Relaxed structures: Co(0001) on HfSiO4(100) (zircon structure)

The metal film is strained to fit the substrate, and the learned potential PET-MAD placed it. DFT then relaxed the substrate's upper half and the film's two nearest planes, with the rest of the film rigid.

The substrate's slab alone (12 Hf, 48 O and 12 Si atoms), relaxed in r2SCAN+rVV10:
72
Lattice="5.9641 6.5666 0 -5.9641 6.5666 0 0 0 27.5273" pbc="T T F"
O -2.481 4.925 5.5
O 3.483 4.925 5.5
O -3.484 8.208 5.5
O 2.48 8.208 5.5
O -1.126 2.825 6.553
O 1.126 3.742 6.553
Si -3.69 4.925 6.557
Si 2.274 4.925 6.557
O -4.838 6.108 6.553
O 1.126 6.108 6.553
O -1.126 7.025 6.553
O 4.838 7.025 6.553
Si -2.275 8.208 6.557
Si 3.689 8.208 6.557
O -1.126 9.391 6.553
O 1.126 10.308 6.553
Hf 0.808 1.641 6.723
Hf -0.808 4.925 6.723
Hf 0.808 8.208 6.723
Hf -0.808 11.491 6.723
O -2.705 4.925 7.901
O 3.259 4.925 7.901
O -3.259 8.208 7.901
O 2.705 8.208 7.901
O 0.346 1.642 8.747
O -0.346 4.925 8.747
O 0.346 8.208 8.747
O -0.347 11.492 8.747
Si -0.745 1.642 9.956
O -1.82 2.856 9.956
O 1.82 3.711 9.956
Hf -2.236 4.925 9.956
Si 0.746 4.925 9.956
Hf 3.728 4.925 9.956
O -4.144 6.139 9.956
O 1.82 6.139 9.956
O -1.82 6.994 9.956
O 4.144 6.994 9.956
Hf -3.727 8.208 9.956
Si -0.745 8.208 9.956
Hf 2.237 8.208 9.956
O -1.82 9.423 9.956
O 1.82 10.277 9.956
Si 0.746 11.492 9.956
O 0.346 1.642 11.165
O -0.347 4.925 11.165
O 0.347 8.208 11.165
O -0.347 11.492 11.165
O -2.705 4.925 12.011
O 3.259 4.925 12.011
O -3.259 8.208 12.011
O 2.705 8.208 12.011
Hf 0.808 1.642 13.189
Hf -0.808 4.925 13.189
Hf 0.808 8.208 13.189
Hf -0.808 11.492 13.189
O -1.126 2.825 13.358
O 1.125 3.742 13.358
Si -3.69 4.925 13.354
Si 2.274 4.925 13.354
O -4.839 6.108 13.359
O 1.125 6.108 13.359
O -1.126 7.025 13.359
O 4.838 7.025 13.359
Si -2.275 8.208 13.354
Si 3.689 8.208 13.354
O -1.126 9.391 13.358
O 1.125 10.308 13.358
O -2.481 4.925 14.411
O 3.483 4.925 14.411
O -3.484 8.208 14.411
O 2.48 8.208 14.411

The strained film alone (60 Co atoms), relaxed in r2SCAN+rVV10:
60
Lattice="5.9641 6.5666 0 -5.9641 6.5666 0 0 0 27.5273" pbc="T T F"
Co -2.194 2.918 16.717
Co 0.192 2.918 16.717
Co 2.577 2.918 16.717
Co -3.387 5.107 16.717
Co -1.001 5.107 16.717
Co 1.384 5.107 16.717
Co 3.77 5.107 16.717
Co -4.58 7.296 16.717
Co -2.194 7.296 16.717
Co 0.192 7.296 16.717
Co 2.577 7.296 16.717
Co 4.963 7.296 16.717
Co -1.001 9.485 16.717
Co 1.384 9.485 16.717
Co 0.192 11.673 16.717
Co 0.191 1.511 18.648
Co -1.002 3.699 18.648
Co 1.384 3.699 18.648
Co -4.58 5.888 18.648
Co -2.195 5.888 18.648
Co 0.191 5.888 18.648
Co 2.577 5.888 18.648
Co 4.962 5.888 18.648
Co -3.388 8.077 18.648
Co -1.002 8.077 18.648
Co 1.384 8.077 18.648
Co 3.769 8.077 18.648
Co -2.195 10.266 18.648
Co 0.191 10.266 18.648
Co 2.577 10.266 18.648
Co -2.196 2.912 20.694
Co 0.189 2.912 20.694
Co 2.575 2.912 20.694
Co -3.389 5.101 20.694
Co -1.004 5.101 20.694
Co 1.382 5.101 20.694
Co 3.768 5.101 20.694
Co -4.582 7.29 20.694
Co -2.196 7.29 20.694
Co 0.189 7.29 20.694
Co 2.575 7.29 20.694
Co 4.961 7.29 20.694
Co -1.004 9.479 20.694
Co 1.382 9.479 20.694
Co 0.189 11.668 20.694
Co 0.189 1.453 22.697
Co -1.004 3.642 22.697
Co 1.382 3.642 22.697
Co -4.582 5.831 22.697
Co -2.197 5.831 22.697
Co 0.189 5.831 22.697
Co 2.575 5.831 22.697
Co 4.96 5.831 22.697
Co -3.389 8.02 22.697
Co -1.004 8.02 22.697
Co 1.382 8.02 22.697
Co 3.768 8.02 22.697
Co -2.197 10.209 22.697
Co 0.189 10.209 22.697
Co 2.575 10.209 22.697
